Relaxed point defects in InGaNa2Te4 (I-42m)

Each is one defect in a periodic cell, named by the atoms that it adds and removes. Nearby atoms may have rearranged, and its site needn't be the most stable one. Unless it was free, the lattice is the bulk crystal's, which may come from another functional.

Te in place of one Na atom (Ga6In6Na11Te25, charge +1), relaxed in r2SCAN+rVV10:
48
Lattice="8.2145 -8.2145 0 4.1072 -4.1072 10.5336 -4.1072 -12.3217 3.5112" pbc="T T T"
Te 6.633 -9.653 1.734
Te 1.527 -6.741 1.753
In 4.31 -12.302 3.332
Na 0.057 -4.023 3.301
Ga 0.085 -8.265 3.367
Na 4.057 -8.258 3.391
Ga 8.061 -8.21 3.414
Na -0.029 -12.307 3.756
Te 1.426 -17.826 4.908
Te 4.109 -16.401 4.917
Te 9.633 -9.669 4.941
Te 1.542 -9.753 4.993
Te 6.821 -15.009 5.079
Te -1.508 -14.886 5.131
Te 6.606 -6.793 5.092
Te 2.675 -13.732 5.178
Te 2.565 -5.579 5.22
Te 5.516 -19.086 5.26
Te 5.685 -10.854 5.303
Ga 4.182 -12.307 6.912
Na 8.262 -12.29 6.884
Na 4.078 -8.257 6.877
Ga 4.012 -4.102 6.893
In 0.033 -16.378 6.954
In 0.034 -8.385 6.951
Na 0.034 -12.335 7.812
Na 4.089 -16.512 7.873
Te 5.643 -13.827 8.477
Te 10.739 -10.881 8.549
Te 5.504 -5.609 8.471
Te 2.715 -10.86 8.566
Te 9.697 -14.951 8.712
Te 6.708 -9.662 8.818
Te 6.728 -17.938 8.882
Te 1.496 -14.94 8.873
Na 8.132 -12.4 10.348
Na 4.123 -8.15 10.329
In 4.121 -20.545 10.43
Ga 8.256 -16.385 10.405
In 4.162 -12.394 10.422
In 4.034 -4.151 10.363
Na 4.096 -16.385 10.972
Te 9.853 -17.842 11.931
Na 8.208 -20.499 12.069
Te 6.812 -14.941 12.101
Te 5.485 -18.928 12.302
Te 2.696 -13.872 12.326
Ga 3.998 -20.391 13.9

Te in place of one Na atom (Ga6In6Na11Te25, charge +3), loosely relaxed in r2SCAN+rVV10:
48
Lattice="8.2145 -8.2145 0 4.1072 -4.1072 10.5336 -4.1072 -12.3217 3.5112" pbc="T T T"
Te 6.568 -9.701 1.931
Te 1.466 -6.635 1.992
Te 4.116 -17.207 3.458
Na 0.263 -12.519 3.508
In 4.135 -12.391 3.522
Na 8.106 -12.184 3.467
Ga 7.976 -8.134 3.493
Na 3.967 -8.286 3.596
Ga -0.002 -8.175 3.569
Te -1.431 -14.946 5.047
Te 1.501 -17.879 5.141
Te 6.522 -15.086 5.137
Te 1.453 -9.662 5.157
Te 5.508 -19.086 5.277
Te 2.6 -13.779 5.434
Te 5.596 -10.828 5.384
Te 2.555 -5.386 5.453
In 8.167 -16.39 7.036
Na 7.949 -12.452 7.002
Na 0.204 -12.207 7.045
Ga 4.067 -12.243 7.03
Na 4.153 -8.212 7.014
In 0.008 -16.253 7.071
Na 4.028 -16.264 7.072
Te 5.676 -21.861 8.315
Te 5.493 -13.756 8.669
Te 2.658 -10.699 8.694
Te 2.606 -19.012 8.783
Te 6.856 -9.775 8.814
Te 6.689 -17.833 8.922
Te 9.599 -14.761 8.859
Te 10.92 -10.992 8.896
Te 1.485 -14.794 8.975
In 4.277 -20.623 10.445
Na 0.135 -12.016 10.438
Ga 8.24 -8.244 10.445
Ga 0.135 -16.391 10.536
Na 4.218 -16.367 10.455
Ga 8.142 -16.293 10.526
Na 4.15 -8.328 10.502
Na 8.004 -12.396 10.588
In 4.126 -12.167 10.557
In 4.227 -4.612 10.577
Te 1.63 -17.999 12.009
Te 9.733 -17.773 12.036
Te 6.628 -14.951 12.284
Te 5.864 -19.273 12.405
Te 2.63 -13.828 12.44

Te in place of one Na atom (Ga6In6Na11Te25, charge -1), relaxed in r2SCAN+rVV10:
48
Lattice="8.2145 -8.2145 0 4.1072 -4.1072 10.5336 -4.1072 -12.3217 3.5112" pbc="T T T"
Ga 4.046 -4.047 0.049
Te 5.541 -5.607 1.564
Te 2.709 -10.83 1.826
Te 6.786 -9.534 1.812
Te 1.633 -6.653 1.963
In 4.166 -20.129 3.5
Na 0.063 -4.037 3.511
Na 0.015 -12.547 3.561
In 4.228 -12.387 3.609
Na 4.268 -8.274 3.565
Ga 0.315 -8.081 3.726
Te 6.863 -14.953 5.234
Te 9.57 -9.703 5.199
Te 6.663 -6.745 5.189
Na 4.19 -16.487 5.327
Te -1.464 -14.942 5.306
Te 1.694 -9.631 5.32
Te 2.586 -13.783 5.433
Te 2.58 -5.596 5.367
Te 5.595 -10.864 5.549
Te 5.831 -19.138 5.665
Na 7.983 -12.531 6.988
Ga 4.114 -20.493 7.083
In 0.13 -16.471 7.112
In 8.259 -16.469 7.147
Na 0.027 -12.492 7.055
Ga 4.013 -12.321 7.123
In 8.098 -8.236 7.101
Na 4.082 -8.07 7.074
Ga 3.78 -4.008 7.096
Te 10.154 -11.125 8.639
Te 5.512 -13.862 8.664
Te 2.571 -10.9 8.862
Te 6.686 -17.811 9.025
Te 9.706 -14.935 8.998
Te 6.482 -9.522 9.023
Te 1.257 -14.803 9.092
Na 3.873 -16.462 10.053
Na 7.845 -20.335 10.334
Ga 8.248 -16.389 10.639
Na 8.115 -12.459 10.619
In 4.297 -12.219 10.593
Na 4.133 -7.776 10.569
Te 1.373 -17.681 12.13
Te 9.84 -17.812 12.176
Te 5.486 -19.003 12.431
Te 3.218 -13.934 12.647
Te 8.759 -21.597 12.855

Te in place of one Na atom (Ga6In6Na11Te25, charge -3), loosely relaxed in r2SCAN+rVV10:
48
Lattice="8.2145 -8.2145 0 4.1072 -4.1072 10.5336 -4.1072 -12.3217 3.5112" pbc="T T T"
Te 2.589 -2.622 1.684
Te 6.677 -9.631 1.809
Te 1.626 -6.758 1.831
In 4.178 -20.362 3.523
Te 4.124 -16.582 3.505
Ga 0.016 -16.27 3.507
In 4.109 -12.439 3.505
Ga -0.014 -8.108 3.478
In 4.09 -4.448 3.488
Na 0.134 -4.185 3.474
Na -0.175 -12.278 3.554
Na 3.987 -8.34 3.582
Ga 8.154 -8.311 3.559
Te 1.779 -17.67 4.932
Te 1.404 -9.763 5.024
Te 6.643 -6.8 5.13
Te 9.608 -9.812 5.175
Te 6.959 -14.787 5.262
Te 5.543 -10.803 5.354
Te 2.509 -13.67 5.453
Te 5.67 -19.191 5.624
Te 2.554 -5.797 5.553
Na 4.317 -16.235 6.576
Na 8.261 -12.337 6.988
Ga 4.071 -12.242 7.026
In 0.107 -8.255 7.023
In 8.135 -8.246 7.024
Ga 4.039 -4.185 6.962
Na 4.093 -8.272 7.062
Na -0.004 -12.461 7.23
Te 5.705 -13.825 8.371
Te 10.794 -10.947 8.566
Te 2.695 -10.85 8.779
Te 6.759 -17.901 8.912
Te 1.412 -14.989 8.889
Te 9.742 -14.913 8.892
Te 6.74 -9.679 8.976
Na 3.968 -16.446 10.352
Ga 8.234 -16.334 10.533
In 4.256 -12.589 10.541
Na 8.358 -12.196 10.534
Na 4.173 -8.119 10.532
Na 8.061 -20.397 10.948
Te 1.451 -17.869 12.142
Te 9.79 -17.794 12.073
Te 6.697 -14.972 12.235
Te 5.364 -18.832 12.276
Te 2.427 -13.641 12.449

Te in place of one Na atom (Ga6In6Na11Te25, charge +2, atomic moments summing to 0.6 μB), relaxed in r2SCAN+rVV10:
48
Lattice="8.2145 -8.2145 0 4.1072 -4.1072 10.5336 -4.1072 -12.3217 3.5112" pbc="T T T"
Te 5.394 -5.634 1.824
Te 6.607 -9.668 1.943
Te 1.479 -6.688 1.961
Te 3.983 -17.067 3.411
Na 0.217 -12.414 3.483
In 4.163 -12.4 3.514
Na 8.127 -12.181 3.465
Ga -0.032 -8.238 3.499
Ga 8.046 -8.076 3.483
Na 3.96 -8.256 3.557
In 3.953 -3.967 3.604
Te 6.555 -15.099 5.11
Te -1.475 -14.91 5.059
Te 1.468 -9.647 5.141
Te 5.499 -19.003 5.221
Te 2.557 -13.746 5.407
Te 5.598 -10.818 5.374
Te 2.474 -5.355 5.56
Na 3.894 -16.304 6.914
In 8.163 -16.402 7.031
Na 7.953 -12.421 6.995
Ga 4.07 -12.256 7
Na 4.103 -8.183 7.012
Na 0.16 -12.14 7.09
Te 5.668 -21.86 8.357
Te 5.541 -13.821 8.544
Te 2.713 -10.739 8.712
Te 2.658 -18.997 8.82
Te 6.837 -9.771 8.827
Te 6.746 -17.892 8.949
Te 1.445 -14.801 8.917
Te 9.623 -14.802 8.871
Te 10.891 -10.935 8.932
Na 4.219 -16.303 10.371
In 4.294 -20.63 10.484
Ga 8.209 -16.34 10.527
In 4.226 -12.28 10.509
Na 0.283 -12.094 10.549
Na 4.217 -8.36 10.513
Ga 8.2 -8.298 10.55
Ga 0.113 -16.327 10.565
Na 8.056 -12.397 10.599
In 4.233 -4.536 10.586
Te 1.608 -17.961 12.012
Te 9.797 -17.786 12.058
Te 6.69 -14.993 12.248
Te 2.754 -13.897 12.304
Te 5.871 -19.315 12.517

Te in place of one Ga atom (Ga5In6Na12Te25, charge +3), loosely relaxed in r2SCAN+rVV10:
48
Lattice="8.2145 -8.2145 0 4.1072 -4.1072 10.5336 -4.1072 -12.3217 3.5112" pbc="T T T"
Ga 4.151 -4.172 0.026
Te 6.67 -9.85 1.288
Te 2.656 -2.687 1.628
Te 5.678 -5.681 1.67
Te 1.499 -6.725 1.939
Na 4.046 -16.258 3.55
Na 0.201 -12.507 3.529
Na -0.007 -4.171 3.544
In 4.163 -12.339 3.567
Na 4.011 -8.182 3.561
Ga 0.034 -8.105 3.644
Te -2.454 -10.793 4.756
Te 9.612 -9.627 4.924
Te 1.512 -9.731 5.141
Te 2.538 -5.551 5.343
Te 6.793 -14.931 5.368
Te 2.65 -13.826 5.412
Te 5.618 -10.807 5.43
Te 6.578 -6.607 5.631
Te 3.914 -20.336 6.842
In 0.048 -16.468 7.006
Na 0.128 -12.433 7.041
Ga 4.113 -12.324 7.046
Na 4.052 -16.315 7.051
Na 8.157 -12.379 7.072
In 0.015 -8.398 7.09
Na 3.975 -8.312 7.053
In 8.282 -8.312 7.105
Te 5.611 -13.862 8.626
Te 2.642 -10.916 8.781
Te 6.685 -17.982 8.945
Te 1.455 -14.851 8.852
Te 6.769 -9.777 8.956
Te 9.68 -14.912 9.128
In 4.007 -4.037 10.178
Ga -0.059 -16.359 10.369
Na 8.28 -20.452 10.585
Ga 8.097 -16.462 10.62
Na 4.154 -16.26 10.556
In 4.284 -12.345 10.552
Na 8.111 -12.293 10.557
Na 4.235 -8.41 10.558
Te 1.564 -17.942 11.812
Te 6.655 -23.074 11.936
Te 9.718 -17.894 12.157
Te 6.69 -14.967 12.296
Te 5.645 -19.115 12.463
Te 2.522 -13.668 12.671

Te in place of one Ga atom (Ga5In6Na12Te25, charge +1), relaxed in r2SCAN+rVV10:
48
Lattice="8.2145 -8.2145 0 4.1072 -4.1072 10.5336 -4.1072 -12.3217 3.5112" pbc="T T T"
Ga 4.085 -4.093 0.052
Te 6.605 -9.757 1.621
Te 2.604 -2.607 1.7
Te 1.473 -6.731 1.902
Na 4.057 -16.359 3.478
In 4.167 -12.357 3.518
Na 0.079 -12.346 3.497
Ga -0.004 -8.194 3.541
Na 4.036 -8.202 3.512
Na -0.013 -4.178 3.513
Te 5.648 -18.925 5.033
Te 1.511 -17.929 5.118
Te 1.508 -9.713 5.1
Te 6.741 -14.969 5.225
Te 2.583 -5.594 5.333
Te 2.633 -13.797 5.382
Te 5.622 -10.816 5.389
Te 6.624 -6.638 5.511
Ga 4.064 -4.086 6.931
Te 4.087 -20.475 7.002
In 0.036 -16.447 7.011
Na 4.11 -16.358 7.006
Na 8.179 -12.388 7.038
Na 0.083 -12.329 7.029
Ga 4.106 -12.304 7.017
In 0.057 -8.261 7.039
Na 4.027 -8.276 7.037
Te 5.594 -5.618 8.461
Te 5.601 -13.812 8.594
Te 10.803 -10.837 8.567
Te 2.643 -10.87 8.71
Te 5.687 -22.108 8.825
Te 6.706 -17.944 8.872
Te 1.488 -14.91 8.876
Te 9.701 -14.946 8.952
Te 6.714 -9.709 8.97
In 4.101 -4.148 10.361
Ga 8.173 -16.453 10.526
Na 4.156 -16.341 10.547
Na 0.061 -12.298 10.539
Na 8.134 -12.269 10.508
Na 4.132 -8.309 10.528
In 4.151 -12.376 10.551
In 4.155 -20.577 10.656
Te 9.702 -17.934 12.101
Te 6.753 -14.969 12.21
Te 5.599 -19.03 12.494
Te 2.616 -13.819 12.472

Te in place of one Ga atom (Ga5In6Na12Te25, charge +2, atomic moments summing to 0.6 μB), loosely relaxed in r2SCAN+rVV10:
48
Lattice="8.2145 -8.2145 0 4.1072 -4.1072 10.5336 -4.1072 -12.3217 3.5112" pbc="T T T"
Ga 4.139 -4.143 0.032
Te 6.66 -9.803 1.492
Te 2.643 -2.647 1.634
Te 1.494 -6.73 1.921
Na 4.087 -16.303 3.52
Na 0.155 -12.434 3.516
In 4.166 -12.349 3.545
Na -0.029 -4.187 3.526
Ga 0.016 -8.158 3.588
Na 4.011 -8.198 3.553
Te -2.487 -10.763 4.895
Te 9.661 -9.676 5.019
Te 1.515 -9.709 5.134
Te 1.556 -17.963 5.17
Te 6.756 -14.958 5.284
Te 2.538 -5.547 5.328
Te 2.633 -13.81 5.394
Te 5.623 -10.819 5.416
Te 6.569 -6.626 5.593
Te 3.968 -20.362 6.908
Ga 4.043 -4.053 6.889
In 0.037 -16.445 7.001
Na 4.084 -16.317 7.03
Na 0.114 -12.345 7.03
Ga 4.104 -12.316 7.035
Na 8.155 -12.419 7.078
In 0.048 -8.294 7.079
Na 3.97 -8.3 7.056
In 8.266 -8.289 7.122
Te 10.778 -10.798 8.506
Te 5.592 -13.843 8.616
Te 2.654 -10.883 8.747
Te 6.697 -17.966 8.895
Te 1.446 -14.856 8.864
Te 9.706 -14.944 9.032
Te 6.761 -9.763 8.966
In 4.076 -4.111 10.258
Na 8.133 -12.314 10.548
Ga 8.141 -16.463 10.567
Na 4.145 -16.282 10.56
In 4.199 -12.368 10.569
Na 0.074 -12.253 10.579
Na 4.201 -8.374 10.553
Te 1.512 -17.937 11.884
Te 9.71 -17.913 12.132
Te 6.728 -14.975 12.249
Te 5.637 -19.085 12.466
Te 2.588 -13.779 12.563

Te in place of one In atom (Ga6In5Na12Te25, charge +3), relaxed in r2SCAN+rVV10:
48
Lattice="8.2145 -8.2145 0 4.1072 -4.1072 10.5336 -4.1072 -12.3217 3.5112" pbc="T T T"
Ga 4.082 -4.111 0.009
Te 0.093 -0.289 0.129
Te 2.529 -2.6 1.582
Te 1.455 -6.706 1.832
Te 6.388 -9.66 2.756
Na 4.155 -16.438 3.433
In 4.119 -12.473 3.414
Na 0.141 -12.289 3.398
Ga -0.012 -8.237 3.436
Na 0.114 -4.253 3.54
Na 3.845 -7.865 3.551
Te 6.704 -15.028 5.089
Te 1.517 -9.674 5.058
Te 1.485 -17.882 5.15
Te 5.818 -10.998 5.196
Te 2.497 -13.777 5.281
Te 2.571 -5.496 5.4
Te 5.466 -19.083 5.515
Te 6.521 -6.752 5.562
In -0.043 -16.381 6.983
Na 3.998 -16.256 6.969
Na -0.027 -12.278 6.972
Ga 3.772 -12.35 7.029
Na 3.993 -8.353 7.021
In 0.061 -8.177 6.969
Na 8.351 -12.373 7.077
In 8.287 -8.346 7.139
Ga 4.217 -20.547 7.309
Te 5.597 -13.655 8.373
Te 2.544 -10.797 8.707
Te 5.751 -22.029 8.766
Te 6.609 -17.82 8.759
Te 1.487 -14.865 8.804
Te 9.711 -14.878 8.918
Te 6.766 -9.799 8.951
Ga 0.058 -16.351 10.435
Ga 8.176 -16.391 10.454
Na 4.261 -16.242 10.469
In 4.162 -12.345 10.47
Na 0.032 -12.232 10.46
Na 4.142 -8.375 10.527
Na 8.14 -12.27 10.597
Te 1.721 -17.949 11.724
Te 9.689 -17.931 11.982
Te 6.782 -14.929 12.159
Te 2.666 -13.858 12.325
Te 6.963 -23.285 12.402
Te 5.646 -19.112 12.437

Te in place of one In atom (Ga6In5Na12Te25, charge +1), relaxed in r2SCAN+rVV10:
48
Lattice="8.2145 -8.2145 0 4.1072 -4.1072 10.5336 -4.1072 -12.3217 3.5112" pbc="T T T"
Ga 4.077 -4.096 0.006
Te 5.612 -5.63 1.528
Te 2.612 -2.629 1.662
Te 1.459 -6.731 1.879
Te 6.748 -9.781 2.196
Na 4.1 -16.349 3.493
In 4.132 -12.359 3.471
Na 0.064 -12.321 3.52
Ga -0.039 -8.203 3.501
Na 4.06 -8.174 3.524
Na 0.099 -4.178 3.554
Te 1.473 -9.697 5.076
Te 6.721 -14.959 5.182
Te 5.599 -10.811 5.327
Te 2.612 -5.606 5.322
Te 2.613 -13.797 5.356
Te 5.607 -19.099 5.555
Ga 4.075 -4.074 6.906
In 0.049 -16.471 6.969
Na 4.084 -16.369 7.029
Ga 4.076 -12.294 6.986
Na 8.16 -12.339 6.998
Na 4.071 -8.273 7
In 0.068 -8.203 7.016
Na 0.071 -12.396 7.055
Ga 4.121 -20.538 7.216
Te 5.583 -13.783 8.568
Te 2.624 -10.846 8.68
Te 5.644 -22.032 8.772
Te 2.622 -19.01 8.829
Te 6.708 -17.916 8.817
Te 1.504 -14.933 8.842
Te 9.707 -14.889 8.935
Te 6.694 -9.694 8.921
Na 4.171 -16.366 10.509
Ga 8.175 -16.4 10.492
In 4.113 -12.365 10.529
Te 12.269 -12.383 10.549
Na 0.038 -12.271 10.491
Na 8.092 -12.297 10.512
Na 4.105 -8.293 10.548
In 4.146 -20.545 10.622
Te 6.707 -23.116 12.023
Te 1.498 -17.908 11.968
Te 9.686 -17.906 12.046
Te 6.735 -14.941 12.175
Te 2.583 -13.818 12.427
Te 5.594 -19.018 12.472

Te in place of one In atom (Ga6In5Na12Te25, charge +2, atomic moments summing to 0.6 μB), relaxed in r2SCAN+rVV10:
48
Lattice="8.2145 -8.2145 0 4.1072 -4.1072 10.5336 -4.1072 -12.3217 3.5112" pbc="T T T"
Te 0.096 -0.253 0.126
Te 5.564 -5.573 1.644
Te 2.56 -2.605 1.591
Te 1.465 -6.713 1.854
Te 6.589 -9.715 2.36
In 4.115 -12.424 3.43
Na 0.125 -12.316 3.427
Na 4.152 -16.406 3.479
Ga -0.022 -8.208 3.464
Na 3.976 -8.01 3.546
Na 0.067 -4.188 3.544
Te 6.722 -14.975 5.131
Te 1.492 -9.684 5.058
Te 5.661 -10.857 5.215
Te 2.565 -13.782 5.341
Te 6.686 -6.685 5.424
Te 2.568 -5.538 5.392
Te 5.533 -19.048 5.574
In -0.039 -16.383 7.011
Na 3.997 -16.274 7.001
Na 8.196 -12.379 7.032
Na 0.031 -12.313 6.989
Ga 4.004 -12.275 6.956
Na 4.076 -8.322 6.998
In 0.073 -8.181 6.984
Ga 4.12 -20.524 7.286
Te 5.579 -13.744 8.487
Te 5.683 -22.037 8.745
Te 2.616 -10.811 8.664
Te 6.653 -17.883 8.751
Te 1.452 -14.865 8.877
Te 9.696 -14.878 8.93
Te 6.759 -9.774 8.914
Na 0.018 -12.233 10.445
Ga 0.008 -16.393 10.471
Ga 8.164 -16.4 10.46
Na 4.197 -16.309 10.463
In 4.137 -12.352 10.491
Na 4.123 -8.383 10.529
Ga 8.185 -8.225 10.54
In 4.186 -20.599 10.635
Na 8.112 -12.316 10.574
Te 1.616 -17.97 11.846
Te 9.675 -17.931 11.991
Te 6.728 -14.96 12.154
Te 6.873 -23.266 12.382
Te 2.621 -13.83 12.38
Te 5.655 -19.099 12.469

Na in place of one Te atom (Ga6In6Na13Te23, charge +1), relaxed in r2SCAN+rVV10:
48
Lattice="8.2145 -8.2145 0 4.1072 -4.1072 10.5336 -4.1072 -12.3217 3.5112" pbc="T T T"
Te 6.563 -9.849 1.763
Te 1.465 -6.752 1.986
Ga 8.072 -8.339 3.259
Na 3.925 -16.232 3.351
Na 0.134 -12.546 3.388
In 4.198 -12.318 3.478
Ga -0.094 -8.267 3.495
Na 4.098 -8.342 3.506
In 4.137 -4.189 3.533
Na 0.002 -4.057 3.473
In 4.274 -20.347 3.828
Te 1.52 -17.863 5.036
Te 6.765 -6.766 4.974
Te 1.244 -9.909 5.103
Te 6.544 -15.204 5.223
Te -1.434 -14.952 5.186
Te 2.653 -13.794 5.345
Te 5.613 -10.834 5.404
Te 2.587 -5.627 5.425
Na 6.193 -18.457 5.575
Ga 4.114 -12.304 7.022
Na 8.233 -12.299 7.101
In 0.082 -8.223 7.079
Na 4.199 -8.166 7.087
Ga 4.041 -4.152 7.132
Na 3.82 -16.156 7.153
Na 0.35 -12.599 7.163
Te 5.663 -21.929 8.401
Te 5.592 -13.806 8.617
Te 2.663 -10.843 8.706
Te 10.837 -10.845 8.748
Te 5.531 -5.575 8.742
Te 6.745 -9.666 8.815
Te 6.695 -17.939 8.872
Te 9.682 -14.928 8.918
Te 1.441 -15.005 8.991
In 4.143 -20.559 10.384
Na 8.194 -20.536 10.53
Ga 8.151 -16.422 10.519
Na 8.263 -12.285 10.542
Na 4.115 -8.136 10.527
Na 4.044 -16.495 10.565
In 4.151 -12.351 10.567
Te 9.687 -17.936 12.068
Te 6.678 -14.996 12.214
Te 5.563 -19.045 12.302
Te 2.54 -13.836 12.393
Ga 4.099 -20.496 13.974

Na in place of one Te atom (Ga6In6Na13Te23, charge +3), loosely relaxed in r2SCAN+rVV10:
48
Lattice="8.2145 -8.2145 0 4.1072 -4.1072 10.5336 -4.1072 -12.3217 3.5112" pbc="T T T"
Te 6.54 -9.69 1.808
Te 1.445 -6.745 1.949
Na 3.967 -16.225 3.345
Na 0.223 -12.412 3.368
In 4.295 -12.326 3.461
Ga -0.064 -8.305 3.503
Na 3.91 -8.077 3.48
Na 0.111 -4.159 3.464
Ga 7.393 -8.882 4.08
Te 1.535 -17.835 5.078
Te -1.493 -14.819 5.12
Te 1.404 -9.85 5.101
Te 6.503 -15.372 5.247
Te 6.597 -6.728 5.244
Te 2.715 -13.726 5.312
Te 2.506 -5.55 5.306
Te 5.9 -10.993 5.362
Na 6.031 -18.601 5.831
Ga 4.014 -4.074 6.927
In -0.037 -16.389 6.964
Na 3.706 -16.157 7.085
Na 0.421 -12.486 7.129
Na 8.309 -12.377 7.093
Ga 4.135 -12.341 7.064
In 0.123 -8.28 7.069
Na 4.208 -8.22 7.057
Te 5.648 -21.821 8.439
Te 5.56 -5.59 8.495
Te 5.625 -13.851 8.606
Te 2.751 -10.819 8.7
Te 6.818 -17.959 8.947
Te 1.435 -14.911 8.892
Te 9.707 -14.894 8.915
Te 6.781 -9.647 8.881
In 11.854 -12.743 10.133
In 4.225 -20.483 10.545
Na 4.224 -16.347 10.526
Na 0.199 -12.229 10.535
Na 4.243 -8.33 10.52
Ga 8.235 -16.386 10.565
In 4.176 -12.407 10.566
Na 8.061 -12.168 10.555
Te 6.687 -23.064 12.091
Te 9.812 -17.897 12.058
Te 6.791 -14.928 12.249
Te 5.626 -18.955 12.399
Te 2.582 -13.906 12.424
Ga 4.123 -20.435 14.018

Na in place of one Te atom (Ga6In6Na13Te23, charge -1), relaxed in r2SCAN+rVV10:
48
Lattice="8.2145 -8.2145 0 4.1072 -4.1072 10.5336 -4.1072 -12.3217 3.5112" pbc="T T T"
Te 6.766 -9.636 1.801
Te 1.466 -6.74 1.939
Na 3.938 -16.294 3.34
Na 0.088 -12.514 3.371
In 4.213 -12.335 3.469
Na 8.234 -12.007 3.478
Na 4.284 -8.326 3.48
Ga -0.073 -8.246 3.453
In 4.099 -4.142 3.569
In -3.592 -12.121 3.755
Te 1.53 -17.866 5.145
Te 1.274 -9.852 5.09
Te 6.545 -15.197 5.169
Te -1.402 -14.922 5.165
Te 2.644 -13.796 5.341
Te 6.483 -6.766 5.321
Te 5.62 -10.842 5.391
Te 2.472 -5.551 5.404
Na 6.264 -18.386 5.465
Ga 4.16 -20.069 6.823
In 8.179 -8.285 6.908
Ga 4.123 -12.316 7.002
Na 8.373 -12.076 7.074
In 0.084 -8.154 7.075
Na 4.131 -8.229 7.064
Ga 4.007 -4.15 7.149
Na 3.783 -16.32 7.159
Na 0.252 -12.585 7.179
Te 5.632 -21.936 8.52
Te 5.607 -13.839 8.558
Te 5.523 -5.715 8.579
Te 2.657 -10.849 8.669
Te 6.661 -17.922 8.84
Te 6.771 -9.753 8.931
Te 1.436 -14.973 9.004
Te 9.701 -14.923 8.982
Na 7.947 -20.689 10.508
Na 3.942 -16.648 10.532
Ga 8.133 -16.441 10.513
In 4.175 -12.37 10.517
Na 8.48 -12.309 10.56
Na 4.108 -8.012 10.561
Te 9.68 -17.954 12.053
Te 6.699 -14.989 12.223
Te 6.759 -23.182 12.313
Te 5.563 -19.064 12.322
Te 2.592 -13.855 12.344
Ga 4.139 -20.528 14.02

Na in place of one Ga atom (Ga5In6Na13Te24, charge -2), relaxed in r2SCAN+rVV10:
48
Lattice="8.2145 -8.2145 0 4.1072 -4.1072 10.5336 -4.1072 -12.3217 3.5112" pbc="T T T"
Ga 4.072 -4.103 0.009
In 8.207 -8.232 0.193
Te 5.591 -5.59 1.611
Te 6.546 -9.876 1.699
Te 2.644 -2.659 1.749
Te 1.501 -6.693 1.838
Ga -0.013 -8.18 3.428
Na 4.179 -16.513 3.516
In 4.124 -12.385 3.466
Na -0.104 -12.262 3.512
Na 8.234 -12.127 3.524
Na 4.295 -8.22 3.53
Na 8.196 -8.206 3.516
Te 1.528 -9.668 4.982
Te 6.781 -14.912 5.115
Te 5.75 -18.893 5.192
Te 5.581 -10.818 5.333
Te 2.61 -13.808 5.386
Te 2.62 -5.589 5.453
In 0.047 -8.256 6.934
Na 4.155 -16.619 7.029
Na -0.206 -12.323 7.035
Ga 4.101 -12.291 6.969
Na 8.316 -12.199 7.021
Na 4.206 -8.107 7.029
In 0.061 -16.47 7.1
Te 5.643 -13.781 8.51
Te 2.646 -10.829 8.631
Te 6.702 -17.931 8.816
Te 9.673 -14.984 8.842
Te 10.851 -10.873 8.826
Te 5.549 -5.559 8.762
Te 5.728 -22.143 8.855
Te 2.495 -18.922 8.918
Te 6.718 -9.682 8.889
Te 1.499 -14.926 8.971
Na 8.084 -20.63 10.539
In 4.127 -20.539 10.458
Ga 8.164 -16.452 10.461
Na 8.27 -12.39 10.541
In 4.182 -12.33 10.454
Na 4.009 -16.56 10.556
Ga -0.017 -16.408 10.633
Na 4.045 -8.151 10.553
Te 9.635 -17.983 12.045
Te 6.673 -15.038 12.148
Te 2.655 -13.776 12.297
Te 5.565 -19.053 12.446

Na in place of one Ga atom (Ga5In6Na13Te24, charge -1, atomic moments summing to 0.6 μB), relaxed in r2SCAN+rVV10:
48
Lattice="8.2145 -8.2145 0 4.1072 -4.1072 10.5336 -4.1072 -12.3217 3.5112" pbc="T T T"
Ga 4.067 -4.098 0.03
In 8.209 -8.227 0.177
Te 5.599 -5.607 1.599
Te 6.555 -9.849 1.683
Te 2.627 -2.638 1.747
Te 1.498 -6.71 1.842
Ga -0.011 -8.196 3.434
Na 4.165 -16.478 3.515
In 4.131 -12.376 3.473
Na -0.09 -12.249 3.51
Na 8.239 -12.178 3.521
Na 4.263 -8.229 3.526
Na 8.176 -8.19 3.532
Te 1.516 -9.697 4.993
Te 6.779 -14.925 5.122
Te 5.709 -18.881 5.193
Te 5.597 -10.822 5.34
Te 2.626 -13.812 5.381
Te 6.595 -6.597 5.438
Te 2.627 -5.59 5.416
In 0.045 -8.267 6.941
Na 4.149 -16.574 7.031
Na -0.145 -12.306 7.028
Ga 4.109 -12.298 6.974
Na 8.245 -12.276 7.027
Na 4.18 -8.155 7.04
In 0.065 -16.473 7.059
Ga 4.105 -4.106 7.074
Te 5.633 -13.802 8.521
Te 2.646 -10.839 8.639
Te 10.841 -10.866 8.708
Te 5.543 -5.553 8.734
Te 6.706 -17.928 8.829
Te 9.68 -14.992 8.833
Te 5.736 -22.135 8.932
Te 1.489 -14.931 8.942
Te 6.723 -9.69 8.912
Na 8.158 -20.559 10.534
In 4.106 -20.517 10.521
Ga 8.177 -16.449 10.47
Na 8.224 -12.388 10.528
In 4.18 -12.338 10.462
Na 4.035 -8.178 10.55
Na 4.051 -16.514 10.56
Te 9.659 -17.973 12.061
Te 6.699 -15.01 12.157
Te 2.652 -13.785 12.298
Te 5.563 -19.044 12.466
